Relaxed structures: AlSr on amorphous HfSiO4

The learned potential PET-MAD made the oxide and the electrode by melting and quenching. DFT then relaxed the atoms toward forces of 0.1 eV/Å.

A periodic stack of oxide and electrode (Al17Hf19O76Si19Sr16), relaxed in r2SCAN:
147
Lattice="10.5 0 0 0 10.5 0 0 0 24.5098" pbc="T T T"
O 4.528 0.628 0.083
O 8.421 3.868 0.056
Si 4.909 6.267 0.051
Si 2.381 7.71 0.194
O 9.297 8.712 0.229
O 9.558 0.985 0.461
Hf 6.399 3.963 0.499
O 5.138 7.784 0.567
O 4.63 5.059 1.136
O 6.378 2.086 1.243
O 2.457 9.082 1.152
Hf 2.631 0.798 1.391
Si 5.482 0.796 1.411
O 9.451 6.518 1.435
O 2.988 2.689 1.492
O 0.733 4.423 1.512
O 6.405 9.965 1.493
O 2.59 6.695 1.603
Si 5.841 8.471 1.839
Si 9.846 1.083 2.045
Hf 2.636 4.511 2.018
O 7.161 7.696 2.241
O 0.924 0.838 2.325
Hf 9.456 4.483 2.274
O 7.206 4.56 2.42
Hf 8.957 8.352 2.486
O 4.386 0.694 2.625
O 9.351 2.482 2.716
O 9.045 10.361 2.77
O 4.691 8.619 2.966
Hf 2.596 8.027 3.192
O 0.529 8.052 3.477
O 4.884 3.762 3.706
Si 6.246 4.67 3.757
O 2.069 4.39 3.875
O 5.877 6.24 3.995
O 9.653 5.199 4.128
O 2.704 9.707 4.314
O 8.714 8.262 4.46
Hf 4.773 10.18 4.531
O 3.385 6.88 4.604
O 6.167 1.092 4.817
Si 10.254 8.35 4.931
Sr 8.588 1.158 5.037
O 6.891 4.038 5.121
Si 4.939 6.939 5.125
O 1.056 2.242 5.17
Si 1.797 3.708 5.29
O 0.126 9.834 5.422
Hf 5.026 2.721 5.511
O 5.211 8.498 5.563
Hf 1.78 0.497 5.685
O 3.777 1.018 5.697
Si 9.974 5.543 5.682
O 0.051 7.098 5.937
O 3.162 3.553 6.149
O 0.734 4.609 6.191
O 5.249 6.085 6.49
O 8.734 5.452 6.714
Hf 6.794 4.963 7.203
O 5.884 3.166 7.252
Sr 4.174 7.569 8.239
Al 8.646 10.418 8.327
Al 1.123 0.127 8.437
Sr 2.062 3.552 8.513
Sr 9.699 7.098 8.7
Al 9.739 1.989 9.445
Sr 6.185 2.193 9.447
Al 3.662 0.208 9.628
Al 6.605 5.925 9.905
Al 8.493 4.21 10.382
Al 4.326 4.888 10.468
Al 1.97 8.883 10.466
Al 10.008 9.957 10.474
Al 2.165 6.256 10.603
Sr 6.8 9.091 10.575
Al 1.508 1.215 10.815
Al 10.351 5.506 11.512
Al 6.365 4.33 12.095
Al 9.633 8.191 12.31
Sr 8.887 1.85 12.774
Sr 2.414 3.621 12.948
Sr 4.648 7.2 12.886
Al 5.4 0.255 13.146
Al 1.296 6.817 13.261
Sr 1.848 10.098 13.716
Al 7.435 9.202 13.854
Sr 8.596 5.915 14.226
Sr 5.554 3.078 15.22
Si 2.387 1.874 15.867
Sr 4.924 9.947 16.338
Sr 9.698 2.377 17.138
Sr 2.828 4.742 17.166
O 5.007 3.785 17.461
O 1.798 2.377 17.592
O 5.358 0.88 18.307
O 3.782 9.016 18.379
O 7.673 2.88 18.864
O 2.03 6.874 18.944
Hf 5.635 2.782 18.958
O 4.608 6.57 19.147
Si 3.439 7.698 19.219
Hf 1.754 2.248 19.567
O 10.273 1.99 19.68
O 1.841 4.343 19.683
Hf 4.463 10.429 19.813
Sr 0.029 9.362 19.869
O 3.86 2.157 20.016
Si 1.434 5.834 20.144
O 2.168 0.203 20.187
O 10.354 6.15 20.219
O 6.119 9.289 20.184
O 8.473 0.111 20.27
Si 5.427 5.945 20.435
O 7.006 6.097 20.362
Hf 8.395 2.14 20.529
O 5.148 4.341 20.452
O 3.245 8.31 20.725
O 6.361 1.729 20.967
O 8.549 8.214 21.018
Si 7.502 9.475 20.96
Hf 8.709 6.185 21.329
O 2.122 6.234 21.56
O 1.96 2.245 21.775
O 8.719 4.057 21.774
O 4.761 6.637 21.75
Hf 4.049 3.291 21.916
O 4.34 10.346 21.889
Si 3.275 7.291 22.119
Hf 2.338 0.072 22.238
O 0.291 10.069 22.305
O 7.334 9.97 22.548
O 8.669 1.8 22.708
Hf 5.618 1.11 22.825
O 2.687 8.575 23.103
Si 9.112 3.312 23.204
O 9.139 6.464 23.221
Si 1.66 2.742 23.328
O 5.613 3.111 23.294
O 0.202 3.37 23.445
Hf 9.207 10.347 23.431
O 2.851 3.789 23.496
O 3.447 6.571 23.784
O 6.222 5.688 23.872
O 1.83 1.226 24.001
O 0.901 7.225 24.257
Si 9.824 7.154 24.483

A periodic stack of oxide and electrode (Al17Hf19O76Si19Sr16), relaxed in r2SCAN:
147
Lattice="10.5 0 0 0 10.5 0 0 0 24.0349" pbc="T T T"
O 9.028 3.729 0.051
Hf 1.571 9.184 0.052
O 1.617 3.236 0.239
O 3.614 9.882 0.213
Si 8.629 8.961 0.284
O 5.343 7.858 0.366
O 8.311 0.042 0.574
Hf 7.236 4.279 0.722
O 1.258 0.388 0.958
O 4.159 1.744 1.124
Hf 10.403 4.587 1.061
O 2.383 7.892 1.472
O 6.942 2.21 1.585
O 8.26 8.077 1.583
Hf 2.025 1.982 1.738
Si 7.411 0.632 1.771
Hf 4.577 8.897 1.88
O 8.517 5.18 2.02
O 5.634 4.525 2.123
O 6.092 10.274 2.132
O 0.195 6.574 2.193
O 0.283 3.005 2.401
Hf 5.181 2.648 2.739
Si 1.527 7.367 2.766
O 3.228 3.125 3.003
O 3.374 10.03 3.034
O 8.417 0.641 3.1
Hf 8.774 6.886 3.089
O 4.692 7.38 3.059
O 1.091 8.79 3.572
O 2.19 6.356 3.817
O 1.628 1.101 3.863
Hf 5.087 5.764 4.013
O 7.029 6.642 4.126
Si 2.158 9.999 4.051
Hf 10.291 2.217 4.196
O 8.645 8.678 4.312
O 4.817 1.653 4.426
Si 8.553 10.292 4.49
O 6.143 3.977 4.57
O 8.56 2.921 4.689
O 9.812 6.12 4.835
O 9.901 0.395 5.148
Hf 2.991 2.748 5.074
O 3.572 4.67 5.13
O 0.998 3.426 5.17
O 5.092 9.353 5.405
Si 7.346 3.511 5.548
Hf 6.768 8.173 5.522
O 7.308 10.342 5.514
Hf 1.509 5.519 5.615
O 2.412 9.731 5.626
O 5.131 6.837 5.838
Hf 5.43 0.753 6.204
Si 9.087 5.954 6.327
O 7.943 4.789 6.384
Sr 0.247 8.808 6.391
O 6.724 2.455 6.629
O 2.135 7.126 6.587
O 3.818 2.024 6.716
O 8.345 7.38 6.734
Hf 3.825 8.309 6.652
O 10.441 5.704 7.176
Sr 4.826 4.571 7.357
Al 5.224 9.908 8.715
Sr 2.67 1.526 8.819
Sr 7.443 2.209 9.019
Sr 1.584 6.122 9.111
Al 4.824 7.31 9.182
Sr 8.023 8.181 9.195
Al 6.572 5.264 9.987
Al 0.509 9.654 10.025
Al 3.199 8.979 10.423
Al 4.716 3.31 10.576
Sr 5.702 0.315 11.995
Al 2.202 0.423 11.987
Al 2.398 3.172 11.982
Al 1.255 7.85 12.017
Al 6.832 3.621 12.142
Sr 4.317 6.285 12.058
Al 9.298 9.136 12.085
Sr 9.95 1.883 12.208
Sr 9.168 5.744 12.176
Al 4.629 3.297 13.519
Al 3.205 9.06 13.581
Al 0.617 9.685 14.002
Al 6.351 5.305 14.314
Sr 1.796 5.564 14.513
Al 4.892 7.487 15
Sr 2.481 1.753 15.238
Sr 8.133 8.423 15.175
Al 5.13 10.19 15.18
Sr 7.222 2.349 15.257
O 2.409 3.979 16.566
Sr 2.584 8.829 16.936
O 0.016 4.8 16.956
Sr 4.703 4.807 16.975
O 8.435 6.504 17.471
O 8.051 3.841 17.598
O 8.121 9.342 17.633
Si 1.416 4.383 17.745
Si 9.122 5.067 17.75
O 5.798 10.497 18.146
O 5.717 2.89 18.307
O 7.986 1.445 18.508
O 2.041 5.719 18.503
Si 7.353 10.464 18.52
Si 7.276 2.91 18.722
Hf 7.693 7.759 18.833
O 1.157 3.251 18.873
Hf 4.474 1.153 18.965
O 9.61 5.04 19.29
O 5.887 7.008 19.265
O 1.856 8.197 19.339
Si 2.034 6.662 19.843
O 7.366 9.68 19.993
O 3.39 2.754 20.152
O 7.584 3.455 20.203
O 8.99 7.394 20.217
Si 1.713 2.639 20.277
Hf 2.202 9.921 20.393
O 1.209 1.13 20.48
O 3.537 6.483 20.501
O 4.213 9.957 20.53
Si 9.691 5.986 20.593
Si 5.15 6.577 20.638
O 5.723 1.507 20.72
O 0.794 6.247 20.827
O 5.796 5.098 21.014
Hf 5.945 10.162 21.439
Si 7.287 4.391 21.492
O 1.253 3.534 21.559
O 8.647 5.279 21.655
Hf 4.641 3.069 21.787
O 5.653 7.624 21.804
O 1.978 9.192 22.172
O 3.65 1.627 22.67
O 6.6 3.485 22.679
O 3.429 4.388 22.655
Si 1.839 4.201 22.945
O 7.581 8.519 23.1
O 5.797 0.371 23.286
Si 6.386 7.403 23.329
O 0.914 5.404 23.52
O 6.897 5.909 23.595
Si 4.33 0.758 23.855
O 10.148 8.745 23.89
